Relaxed surfaces of La3Cu11 (Immm)

Miller indices refer to the conventional cell with roughly a = 4.2 Å, b = 9.1 Å, c = 12.3 Å. A slab's termination, or an adsorbate's site, needn't be the most stable one. Unless it was free, the lattice is the bulk crystal's, which may come from another functional.

A (123) slab (55 Cu and 15 La atoms), relaxed in r2SCAN+rVV10:
70
Lattice="7.9015 0 0 -2.8669 11.951 0 0 0 27.165" pbc="T T F"
Cu -0.97 5.445 8.301
Cu -0.323 7.76 8.323
Cu 3.741 9.161 8.328
La 6.225 2.412 8.403
Cu 1.403 1.548 8.601
Cu 1.376 9.587 8.572
Cu 3.692 0.692 8.831
La 2.286 6.559 8.785
La -1.53 10.386 8.761
Cu 2.941 11.404 8.909
Cu 3.226 3.144 8.994
Cu 5.301 7.45 9.202
Cu 4.736 5.035 9.315
Cu 0.789 3.79 9.374
Cu 7.679 0.453 10.245
Cu 0.393 8.501 10.522
Cu 0.817 10.96 10.586
Cu 5.325 0.931 10.925
Cu 2.627 4.634 10.886
La -0.73 5.688 11.019
Cu 4.83 3.48 11.095
La 3.412 9.75 11.232
La 2.312 1.608 11.333
Cu 7.111 2.705 11.265
Cu 4.244 6.536 11.291
Cu -1.993 8.357 11.568
Cu -1.48 10.789 11.717
Cu 1.865 6.799 11.939
Cu 0.917 3.77 12.783
Cu 1.436 11.69 12.888
Cu 4.782 2.169 13.12
Cu 3.664 7.843 13.345
Cu 6.432 4.048 13.434
La 0.378 8.936 13.416
La 7.328 0.916 13.583
Cu 5.894 6.892 13.583
La 3.508 4.847 13.749
Cu 5.356 9.736 13.731
Cu 0.223 5.941 13.82
Cu -0.896 11.614 14.045
Cu 2.451 2.093 14.277
Cu 2.969 10.013 14.382
Cu 2.022 6.984 15.226
Cu 5.367 2.994 15.448
Cu 5.88 5.426 15.597
La 4.441 0.224 15.832
La 0.475 4.033 15.933
Cu -0.357 7.248 15.874
Cu 4.678 11.078 15.9
La 4.617 8.095 16.146
Cu -0.944 10.303 16.07
Cu 1.429 0.901 16.24
Cu 1.26 9.149 16.279
Cu 3.07 2.824 16.579
Cu 3.494 5.283 16.643
Cu 6.976 1.38 16.92
Cu 3.098 9.993 17.791
Cu -0.849 8.748 17.85
Cu -1.414 6.333 17.963
Cu 0.661 10.639 18.171
Cu 3.062 1.141 18.334
Cu 0.946 2.379 18.256
La 5.417 3.397 18.404
La 1.601 7.224 18.38
Cu 5.351 0.284 18.564
Cu 2.511 4.196 18.593
Cu 0.146 4.623 18.837
Cu 4.21 6.024 18.842
La -2.338 11.372 18.762
Cu 4.857 8.338 18.864

A (011) slab (44 Cu and 12 La atoms), relaxed in r2SCAN+rVV10:
56
Lattice="7.9015 0 0 -2.2304 8.0944 0 0 0 30.1449" pbc="T T F"
Cu 4.077 3.3 8.069
Cu 1.838 2.687 8.658
Cu 1.026 6.838 8.744
La 5.621 5.864 9.044
La 6.69 1.904 9.111
Cu 2.691 5 9.347
Cu 1.426 0.357 9.41
Cu 3.711 1.141 9.357
Cu 0.345 4.518 9.369
Cu 3.144 7.41 9.944
Cu 4.4 3.397 10.389
Cu 6.663 4.074 11.238
Cu 5.296 7.966 11.183
Cu 4.94 1.233 11.514
La 1.738 2.707 11.487
Cu 3.876 5.57 11.472
La 0.747 6.746 11.513
Cu 7.104 1.966 12.585
Cu 6.055 6.046 12.666
Cu 0.919 0.293 13.313
La 4.612 3.471 13.536
Cu -0.321 4.258 13.566
La 3.678 7.537 13.784
Cu 3.234 0.857 14.033
Cu 2.052 4.971 14.035
Cu 1.35 2.558 14.278
Cu 0.167 6.589 14.298
Cu 6.992 2.192 15.033
Cu 5.977 5.736 15.111
Cu 4.901 1.339 15.847
Cu 3.717 5.37 15.867
Cu 3.015 2.957 16.109
Cu 1.833 7.071 16.112
La 1.389 0.391 16.361
Cu 5.388 3.67 16.579
La 0.455 4.457 16.609
Cu 4.149 7.635 16.832
Cu 6.914 1.882 17.479
Cu 5.864 5.962 17.56
La 4.32 1.182 18.632
Cu 0.127 6.695 18.63
Cu 1.191 2.358 18.673
La 3.329 5.221 18.658
Cu 6.306 3.854 18.907
Cu 5.443 8.056 18.962
Cu 0.668 4.531 19.756
Cu 1.923 0.518 20.201
Cu 3.641 7.571 20.734
Cu 2.376 2.928 20.798
Cu 4.722 3.41 20.775
Cu 1.356 6.787 20.788
La -1.623 6.024 21.034
La -0.553 2.064 21.101
Cu 4.041 1.09 21.401
Cu 3.23 5.241 21.487
Cu 0.991 4.628 22.076

A (130) slab (55 Cu and 15 La atoms), relaxed in r2SCAN+rVV10 with the first 21 atoms held:
70
Lattice="9.8834 0 0 2.2159 9.6318 0 0 0 27.4764" pbc="T T F"
Cu 8.825 4.214 11.559
Cu 6.085 7.655 11.559
Cu 6.484 3.365 11.864
Cu 4.733 5.564 11.864
Cu 11.928 9.495 12.347
Cu 2.038 1.622 12.693
Cu 4.247 3.381 13.038
Cu 11.441 7.312 13.522
Cu 9.691 9.511 13.522
Cu 10.089 5.221 13.827
Cu 7.35 8.662 13.827
La 9.099 2.422 13.911
La 6.75 5.373 13.911
La 4.401 8.324 13.911
Cu 6.15 2.085 13.995
Cu 3.41 5.526 13.995
Cu 3.809 1.236 14.3
Cu 2.059 3.435 14.3
Cu 9.253 7.366 14.784
Cu 11.462 9.125 15.129
Cu 1.572 1.251 15.474
Cu 7.444 5.926 7.82
Cu 9.548 7.601 8.432
Cu 4.53 1.951 8.742
Cu 2.917 3.977 8.742
La 7.445 3.035 9.004
La 4.627 6.575 9.004
Cu 6.347 0.146 9.138
Cu 1.565 6.152 9.138
Cu 10.468 3.544 9.184
Cu 5.801 9.407 9.184
La 11.801 9.394 9.321
Cu 9.106 5.484 9.425
Cu 7.386 7.644 9.425
Cu 2.294 1.826 9.755
Cu 4.784 3.808 10.222
Cu 6.893 5.488 10.613
Cu 10.1 1.993 11.049
Cu 4.206 9.396 11.049
Cu 7.775 1.167 11.363
Cu 2.881 7.316 11.363
La 4.841 0.893 11.501
La 1.956 4.518 11.501
La 9.321 7.42 11.606
Cu 8.771 5.136 15.949
Cu 6.971 7.396 15.949
La 6.436 0.193 16.302
Cu 7.405 3.06 16.337
La 4.198 3.342 16.286
La 1.631 6.229 16.302
Cu 4.642 6.531 16.337
Cu 10.648 3.423 16.459
Cu 5.723 9.609 16.459
Cu 9.285 1.35 16.757
Cu 3.397 8.746 16.757
Cu 6.635 5.282 17.213
Cu 8.673 6.905 17.604
Cu 11.214 8.927 18.065
La 1.639 1.304 18.499
Cu 6.084 3.244 18.508
Cu 4.525 5.202 18.508
Cu 7.636 1.383 18.584
Cu 3.06 7.131 18.584
Cu 4.996 0.992 18.68
Cu 2.087 4.646 18.68
La 8.914 4.141 18.771
La 6.034 7.759 18.771
Cu 10.583 6.776 19.054
Cu 8.976 8.794 19.054
Cu 3.834 3.052 19.316

A (001) slab (22 Cu and 6 La atoms), relaxed in r2SCAN+rVV10:
28
Lattice="4.198 0 0 0 8.9751 0 0 0 26.5624" pbc="T T F"
La 0 0 7.806
Cu 0 3.242 8.218
Cu 0 5.733 8.218
Cu 2.099 1.963 8.746
Cu 2.099 7.012 8.746
Cu 2.099 0 10.139
Cu 0 1.799 10.192
La 2.099 4.488 10.18
Cu 0 7.176 10.192
Cu 2.099 1.948 11.617
Cu 2.099 7.027 11.617
Cu 0 3.092 12.348
Cu 0 5.883 12.348
La 0 0 12.622
La 2.099 4.488 13.94
Cu 2.099 1.396 14.214
Cu 2.099 7.579 14.214
Cu 0 2.54 14.946
Cu 0 6.435 14.946
La 0 0 16.382
Cu 2.099 2.688 16.37
Cu 0 4.488 16.424
Cu 2.099 6.287 16.37
Cu 0 2.525 17.816
Cu 0 6.45 17.816
Cu 2.099 1.245 18.344
Cu 2.099 7.73 18.344
La 2.099 4.488 18.756

A (100) slab (55 Cu and 15 La atoms), relaxed in r2SCAN+rVV10:
70
Lattice="8.9751 0 0 0 12.3111 0 0 0 24.036" pbc="T T F"
La 4.488 2.306 7.707
La 4.488 10.005 7.707
Cu 1.899 4.644 7.85
Cu 7.076 4.644 7.85
Cu 1.899 7.667 7.85
Cu 7.076 7.667 7.85
Cu 1.283 2.206 7.887
Cu 7.692 2.206 7.887
Cu 1.283 10.105 7.887
Cu 7.692 10.105 7.887
Cu 2.472 0 8.025
Cu 6.503 0 8.025
Cu 0 6.156 8.103
La 4.488 6.156 8.195
Cu 4.488 0 9.796
La 0 0 9.932
Cu 2.554 1.499 9.924
Cu 6.421 1.499 9.924
La 0 3.791 9.945
Cu 3.187 3.973 9.885
Cu 5.788 3.973 9.885
Cu 1.927 6.156 9.906
Cu 7.048 6.156 9.906
Cu 3.187 8.338 9.885
Cu 5.788 8.338 9.885
La 0 8.52 9.945
Cu 2.554 10.812 9.924
Cu 6.421 10.812 9.924
Cu 2.514 0 12.018
Cu 6.461 0 12.018
Cu 1.383 2.201 12.018
Cu 7.593 2.201 12.018
La 4.488 2.373 12.018
Cu 1.999 4.742 12.018
Cu 6.976 4.742 12.018
Cu 0 6.156 12.018
La 4.488 6.156 12.018
Cu 1.999 7.569 12.018
Cu 6.976 7.569 12.018
La 4.488 9.938 12.018
Cu 1.383 10.11 12.018
Cu 7.593 10.11 12.018
La 0 0 14.104
Cu 2.554 1.499 14.112
Cu 6.421 1.499 14.112
La 0 3.791 14.091
Cu 1.927 6.156 14.13
Cu 7.048 6.156 14.13
La 0 8.52 14.091
Cu 2.554 10.812 14.112
Cu 6.421 10.812 14.112
Cu 4.488 0 14.24
Cu 3.187 3.973 14.151
Cu 5.788 3.973 14.151
Cu 3.187 8.338 14.151
Cu 5.788 8.338 14.151
La 4.488 6.156 15.841
Cu 0 6.156 15.933
Cu 2.472 0 16.011
Cu 6.503 0 16.011
Cu 1.283 2.206 16.149
Cu 7.692 2.206 16.149
Cu 1.283 10.105 16.149
Cu 7.692 10.105 16.149
Cu 1.899 4.644 16.186
Cu 7.076 4.644 16.186
Cu 1.899 7.667 16.186
Cu 7.076 7.667 16.186
La 4.488 2.306 16.329
La 4.488 10.005 16.329

A (012) slab (55 Cu and 15 La atoms), relaxed in r2SCAN+rVV10 with the first 20 atoms held:
70
Lattice="4.198 0 0 0 21.7663 0 0 0 27.9644" pbc="T T F"
La 0 9.097 12.017
Cu 2.099 1.679 12.53
Cu 0 16.538 12.47
Cu 0 12.028 12.896
Cu 2.099 18.935 12.956
La 2.099 4.61 13.41
Cu 0 2.429 13.719
Cu 0 6.648 13.919
Cu 2.099 8.022 13.94
Cu 2.099 10.445 13.982
Cu 2.099 12.867 14.025
Cu 0 14.241 14.045
La 0 21.328 13.982
Cu 0 18.46 14.245
La 2.099 16.279 14.555
Cu 2.099 1.954 15.008
Cu 0 8.861 15.068
Cu 2.099 19.21 15.434
Cu 0 4.352 15.494
La 0 11.793 15.948
Cu 2.099 4.671 8.059
Cu 0 19.045 8.248
La 2.099 11.98 8.438
Cu 2.099 15.375 8.925
Cu 2.099 17.83 8.862
Cu 2.099 20.261 8.879
La 0 6.946 8.965
Cu 0 9.971 9.027
Cu 0 4.09 9.158
Cu 0 14.103 9.179
La 2.099 1.819 9.331
Cu 0 21.391 9.353
Cu 0 16.525 9.616
Cu 2.099 9.121 9.821
Cu 2.099 4.748 10.439
Cu 0 11.99 10.474
La 0 19.125 10.981
Cu 2.099 16.998 11.138
Cu 2.099 21.274 11.294
Cu 0 0.906 11.417
Cu 0 3.262 11.401
Cu 0 5.677 11.489
Cu 2.099 7.032 11.457
La 2.099 14.201 11.52
Cu 2.099 11.292 11.654
Cu 2.099 9.597 16.31
La 2.099 6.688 16.444
Cu 2.099 13.857 16.508
Cu 0 15.212 16.476
Cu 0 19.984 16.548
Cu 0 17.627 16.563
Cu 2.099 21.382 16.67
Cu 2.099 3.891 16.826
La 0 1.764 16.984
Cu 0 8.899 17.491
Cu 2.099 16.142 17.525
Cu 2.099 11.768 18.144
Cu 0 4.364 18.349
La 2.099 19.071 18.633
Cu 0 21.265 18.611
Cu 0 6.786 18.785
Cu 0 16.799 18.806
Cu 0 10.919 18.937
Cu 2.099 5.514 19.039
La 0 13.944 19
Cu 2.099 0.629 19.085
Cu 2.099 3.06 19.102
La 2.099 8.909 19.526
Cu 0 1.845 19.716
Cu 2.099 16.219 19.905

A (010) slab (33 Cu and 9 La atoms), relaxed in r2SCAN+rVV10 with the first 14 atoms held:
42
Lattice="4.198 0 0 0 12.3111 0 0 0 27.71" pbc="T T F"
Cu 2.099 2.199 12.308
Cu 2.099 10.112 12.308
Cu 0 6.156 12.835
Cu 2.099 4.75 12.889
Cu 2.099 7.561 12.889
Cu 0 1.405 13.429
Cu 0 10.906 13.429
Cu 2.099 0 13.483
Cu 0 3.956 14.01
Cu 0 8.355 14.01
Cu 0 0 15.402
La 2.099 2.383 15.402
La 2.099 6.156 15.402
La 2.099 9.928 15.402
Cu 0 3.716 8.146
Cu 0 8.595 8.146
Cu 0 1.263 8.352
Cu 0 11.048 8.352
Cu 2.099 0 8.52
Cu 2.099 4.893 8.759
Cu 2.099 7.418 8.759
Cu 2.099 2.444 8.855
Cu 2.099 9.867 8.855
Cu 0 6.156 8.998
La 0 0 10.893
La 0 3.762 10.898
Cu 2.099 6.156 10.866
La 0 8.549 10.898
Cu 0 3.988 16.76
Cu 0 8.323 16.76
Cu 2.099 0 17.342
Cu 0 1.458 17.371
Cu 0 10.853 17.371
Cu 2.099 4.621 17.883
Cu 2.099 7.69 17.883
Cu 0 6.156 17.956
Cu 2.099 2.157 18.593
Cu 2.099 10.154 18.593
La 0 0 19.708
Cu 2.099 6.156 19.693
La 0 3.875 19.843
La 0 8.436 19.843

A (114) slab (55 Cu and 15 La atoms), relaxed in r2SCAN+rVV10 with the first 26 atoms held:
70
Lattice="9.9084 0 0 1.3969 9.7842 0 0 0 27.2902" pbc="T T F"
Cu 2.295 7.155 11.519
La 6.351 3.538 11.637
Cu 1.357 9.5 11.609
Cu 9.028 2.095 11.727
Cu 6.723 6.464 11.982
Cu 7.24 0.561 12.293
Cu 9.155 4.442 12.605
La 9.527 7.368 12.95
Cu 6.85 8.811 12.859
Cu 4.612 1.407 12.978
Cu 3.674 3.751 13.067
Cu 1.769 5.359 13.347
La 1.397 2.039 13.489
Cu 2.422 8.503 13.632
Cu 9.028 0.327 13.912
Cu 8.09 2.671 14.001
La 4.572 6.494 14.029
Cu 7.25 5.051 14.119
Cu 4.945 9.42 14.374
Cu 5.462 3.517 14.685
Cu 7.376 7.398 14.997
La 6.351 0.539 15.342
Cu 3.674 1.983 15.252
Cu 2.833 4.362 15.37
Cu 1.895 6.707 15.459
Cu 9.899 8.315 15.739
La 3.269 1.512 8.153
Cu 0.45 2.953 8.312
Cu 4.419 8.349 8.264
Cu 9.651 5.358 8.362
Cu 8.618 7.577 8.442
Cu 6.697 9.075 8.65
La 6.252 6 8.825
Cu 5.976 2.668 9.003
La 8.262 0.598 9.095
Cu 3.07 6.536 9.217
Cu 4.054 4.182 9.276
Cu 2.349 8.888 9.342
Cu 8.372 3.575 9.526
Cu 10.509 7.313 9.819
Cu 1.134 1.426 10.214
Cu 8.623 5.876 10.503
Cu 5.504 0.795 10.603
La 1.424 4.386 10.587
Cu 7.868 8.295 10.657
Cu 3.51 2.305 10.965
Cu 4.254 5.667 11.225
La 4.54 8.952 11.199
La 9.56 4.923 15.785
Cu 9.17 1.755 16.036
Cu 6.232 5.575 16.32
Cu 7.202 3.295 16.366
La 2.802 9.513 16.384
Cu 5.494 8 16.5
Cu 1.693 2.657 16.789
Cu 3.603 6.555 17.154
Cu 4.353 0.504 17.488
Cu 1.847 4.987 17.625
Cu 1.145 7.339 17.777
Cu 10.071 9.694 17.78
La 4.456 3.49 17.884
Cu 6.749 1.427 17.962
La 7.885 7.886 18.158
Cu 7.423 4.791 18.319
Cu 5.514 6.315 18.522
Cu 4.403 8.492 18.648
Cu 2.347 1.109 18.723
Cu 9.693 5.521 18.717
La 9.49 2.539 18.849
Cu 2.084 9.164 19.144

A (031) slab (44 Cu and 12 La atoms), relaxed in r2SCAN+rVV10 with the first 22 atoms held:
56
Lattice="4.198 0 0 2.099 19.004 0 0 0 27.1358" pbc="T T F"
Cu 2.099 6.881 11.523
Cu 2.099 9.497 11.561
La 4.198 15.628 11.618
Cu 4.198 3.113 11.762
Cu 2.099 17.944 12.181
Cu 2.099 13.771 12.6
La 2.099 1.256 12.743
Cu 4.198 7.388 12.8
Cu 4.198 10.004 12.838
Cu 2.099 11.357 13.222
Cu 4.198 12.735 13.502
La 2.099 4.922 13.634
Cu 2.099 16.113 13.767
Cu 4.198 17.491 14.046
Cu 2.099 18.844 14.43
Cu 4.198 2.456 14.468
La 2.099 8.587 14.525
Cu 4.198 15.076 14.669
Cu 4.198 10.903 15.088
Cu 4.198 6.73 15.507
Cu 2.099 2.963 15.745
La 2.099 13.219 15.651
La 2.098 18.983 8.009
Cu 4.198 11.279 8.11
Cu 2.099 12.582 8.357
Cu 4.198 13.831 8.511
La 4.198 3.738 8.734
Cu 4.198 16.302 8.836
Cu 2.099 10.359 9.177
Cu 2.099 14.817 9.272
Cu 2.098 5.883 9.392
Cu 2.098 1.779 9.544
La 4.198 8.215 9.711
Cu 2.099 17.097 9.955
Cu 4.198 18.412 10.217
Cu 4.198 0.805 10.602
Cu 2.099 4.009 10.845
La 4.197 12.003 10.76
Cu 4.198 5.509 11.133
Cu 2.099 0.372 15.749
Cu 4.198 4.31 16.137
Cu 2.099 5.682 16.375
La 2.101 16.876 16.494
Cu 4.199 9.099 16.852
Cu 2.1 10.408 16.995
Cu 2.101 7.915 17.282
Cu 4.2 11.567 17.456
La 4.198 1.636 17.577
Cu 2.103 3.948 17.934
Cu 4.199 13.955 17.966
Cu 4.199 18.478 18.117
Cu 2.1 12.565 18.338
La 4.199 6.212 18.458
Cu 2.1 14.995 18.696
Cu 4.199 16.222 18.867
Cu 2.099 17.532 19.153

A (103) slab (44 Cu and 12 La atoms), relaxed in r2SCAN+rVV10:
56
Lattice="8.9751 0 0 -4.4875 8.8059 0 0 0 27.3781" pbc="T T F"
Cu 6.468 4.839 8.139
Cu -2.497 7.218 8.3
Cu 2.655 6.957 8.524
La 0.006 0.482 8.866
Cu 5.729 0.036 9.266
La 4.52 2.837 9.283
Cu 3.26 0.145 9.386
Cu -1.193 3.156 9.351
La -0.014 6.105 9.429
Cu 4.687 6.08 9.382
Cu 1.412 3.07 9.728
Cu 2.652 5.107 10.232
Cu 6.456 4.874 10.534
Cu -2.702 7.503 10.779
Cu 2.689 7.604 10.849
Cu 6.987 1.325 10.968
Cu 1.913 1.127 11.223
Cu 3.068 3.235 11.923
Cu 8.851 0.162 12.115
Cu 5.726 3.142 12.143
La -0.078 3.306 12.1
Cu 1.35 5.995 12.209
La 4.542 0.279 12.258
Cu -1.367 6.056 12.328
La 4.471 5.811 12.528
Cu -2.507 8.118 13.201
Cu 2.478 7.936 13.354
Cu 6.964 1.612 13.662
Cu 2.011 1.79 13.717
Cu 2.01 4.272 14.025
Cu -1.98 4.09 14.177
La 0.017 6.398 14.85
La 4.433 3.123 15.12
Cu -3.12 6.152 15.051
Cu 3.25 0.26 15.236
Cu 3.138 6.213 15.169
La 0.078 0.096 15.278
Cu 0.124 3.24 15.263
Cu 5.907 0.167 15.455
Cu 7.062 2.275 16.155
Cu 1.988 2.078 16.41
Cu 1.798 4.604 16.529
Cu -1.785 4.705 16.599
Cu -1.969 7.334 16.844
Cu 1.835 7.101 17.146
Cu 7.563 0.332 17.65
La 4.501 6.103 17.949
Cu 1.193 0.246 18.027
Cu 5.715 3.257 17.992
Cu -0.199 6.128 17.997
La 4.455 0.566 18.096
Cu 3.246 3.367 18.112
La -0.006 2.92 18.512
Cu 1.832 5.251 18.854
Cu -1.991 4.99 19.078
Cu -1.98 7.369 19.239

A (011) slab (22 Cu and 6 La atoms), relaxed in r2SCAN+rVV10 with the first 10 atoms held:
28
Lattice="4.198 0 0 2.099 7.6177 0 0 0 29.3778" pbc="T T F"
Cu 4.198 7.332 12.65
Cu 4.198 0.818 13.521
La 2.099 5.379 13.668
Cu 4.198 3.287 13.867
Cu 2.099 1.985 14.305
Cu 4.198 7.304 15.072
Cu 4.198 5.006 15.839
Cu 2.099 3.704 16.278
La 4.198 1.613 16.477
Cu 2.099 6.173 16.624
Cu 2.099 4.84 7.945
Cu 2.099 2.576 8.711
La 4.198 6.933 9.095
Cu 4.198 3.913 9.227
Cu 4.198 1.49 9.42
Cu 2.099 5.016 10.264
Cu 2.099 7.352 11.249
La 2.099 2.356 11.527
Cu 4.198 4.978 11.546
Cu 4.198 7.266 17.513
Cu 2.099 1.942 18.602
La 4.198 4.62 18.639
Cu 2.099 7.336 18.917
Cu 4.198 2.043 20.064
Cu 2.099 3.208 20.698
Cu 2.099 5.597 20.765
La 2.099 0.128 20.988
Cu 4.198 4.317 21.394

A (211) slab (66 Cu and 18 La atoms), relaxed in r2SCAN+rVV10 with the first 31 atoms held:
84
Lattice="7.9015 0 0 3.4081 14.5576 0 0 0 27.6902" pbc="T T F"
Cu 3.617 9.368 11.805
Cu 5.462 4.501 11.9
La 10.195 14.213 11.853
Cu 7.119 2.497 12.187
Cu 5.998 8.968 12.429
Cu 7.044 6.706 12.526
La 5.232 11.93 12.47
Cu 1.407 0.796 12.647
Cu 1.433 3.209 12.861
Cu 1.46 5.622 13.074
Cu 7.133 14.27 13.196
La 8.945 9.045 13.251
Cu 8.179 12.008 13.292
Cu 3.649 3.921 13.534
Cu 5.306 1.917 13.821
La 3.982 6.762 13.869
Cu 10.559 11.607 13.916
Cu 4.315 9.603 14.203
Cu 7.687 1.517 14.446
La 6.921 4.48 14.487
Cu 4.24 13.813 14.542
Cu 6.504 7.903 14.664
Cu 6.531 10.316 14.877
Cu 6.557 12.729 15.09
Cu 8.822 6.819 15.212
La 2.733 1.595 15.267
Cu 1.966 4.557 15.308
Cu 8.746 11.028 15.55
Cu 2.502 9.024 15.838
Cu 4.347 4.157 15.932
La 9.079 13.869 15.885
Cu 6.779 4.729 8.139
La 7.612 0.001 8.227
Cu 8.386 2.868 8.241
La 6.507 12.313 8.401
Cu 8.028 6.929 8.527
Cu 2.523 1.158 8.642
Cu 7.085 9.251 8.726
Cu 2.469 6.027 9.048
Cu 2.565 3.575 9.101
La 10.115 9.489 9.071
Cu 4.814 0.134 9.221
Cu 9.281 12.41 9.394
Cu 4.814 4.261 9.466
Cu 6.39 2.338 9.645
Cu 3.78 12.068 9.829
La 5.147 7.09 10.061
Cu 5.289 10.083 10.109
Cu 0.868 1.831 10.432
Cu 5.312 14.117 10.443
La 8.117 4.828 10.513
Cu 7.827 8.161 10.692
Cu 7.638 10.633 10.766
Cu 7.59 13.069 11.057
La 3.852 1.936 11.221
Cu 3.132 4.93 11.248
Cu 2.216 7.248 11.191
Cu 9.874 11.319 11.508
Cu 5.999 2.221 16.203
Cu 5.765 6.281 16.541
Cu 4.833 8.596 16.49
La 4.122 11.58 16.509
Cu 0.399 0.409 16.678
Cu 8.241 2.856 16.968
Cu 8.064 5.338 17.035
La 7.752 8.703 17.224
Cu 6.096 13.964 17.23
Cu 7.109 11.705 17.299
Cu 2.685 3.43 17.643
La 2.818 6.434 17.686
Cu 4.216 1.471 17.808
Cu 9.484 11.163 18.052
Cu 6.627 1.115 18.278
Cu 3.186 9.26 18.283
Cu 11.029 13.363 18.511
La 5.768 4.069 18.638
Cu 5.446 9.96 18.647
Cu 5.483 7.503 18.687
Cu 8.775 4.215 19.008
Cu 5.449 12.38 18.997
Cu 7.839 6.568 19.185
La 1.59 1.118 19.294
Cu 7.533 10.747 19.45
Cu 9.094 8.818 19.575
